Relaxed structures: CH on TiNBr

In the stack, the two sheets are strained by up to about 3% to share a cell.

The stack (Br8C18H18N8Ti8), relaxed in r2SCAN+rVV10:
60
Lattice="7.6745 0 0 -3.8015 6.6669 0 0 0 24.9295" pbc="T T F"
Br 3.837 0 6.98
Br 0.968 1.667 6.98
Br -1.901 3.333 6.98
Br 2.905 5 6.98
Ti 2.403 0.833 8.963
Ti -0.466 2.5 8.963
Ti 4.339 4.167 8.963
Ti 1.47 5.833 8.963
N 6.24 0.833 9.393
N 3.371 2.5 9.393
N 0.502 4.167 9.393
N -2.367 5.833 9.392
N 3.837 0 10.088
N 0.968 1.667 10.088
N -1.901 3.333 10.087
N 2.905 5 10.087
Ti 0 0 10.512
Ti 4.806 1.667 10.513
Ti 1.936 3.334 10.513
Ti -0.932 5 10.512
Br 6.24 0.833 12.503
Br 3.372 2.501 12.503
Br 0.501 4.167 12.503
Br -2.368 5.832 12.5
H 2.876 1.648 15.26
H 0.32 1.651 15.256
H 5.434 1.652 15.259
H -0.95 3.872 15.257
H 1.612 3.873 15.259
H 4.169 3.874 15.257
H -2.214 6.096 15.264
H 0.343 6.096 15.256
H 2.902 6.094 15.257
C 2.878 1.65 16.365
C 0.32 1.65 16.362
C 5.436 1.651 16.363
C -0.947 3.873 16.362
C 1.612 3.872 16.364
C 4.17 3.873 16.363
C -2.214 6.095 16.368
C 0.344 6.095 16.362
C 2.903 6.095 16.363
C 0.308 0.172 16.824
C 2.866 0.171 16.825
C 5.424 0.171 16.823
C -0.959 2.394 16.823
C 1.599 2.393 16.824
C 4.157 2.394 16.824
C -2.227 4.616 16.825
C 0.332 4.616 16.823
C 2.89 4.616 16.824
H 0.308 0.172 17.93
H 2.868 0.171 17.931
H 5.425 0.17 17.929
H -0.958 2.393 17.929
H 1.599 2.393 17.93
H 4.158 2.394 17.93
H -2.226 4.614 17.931
H 0.332 4.616 17.929
H 2.891 4.615 17.93
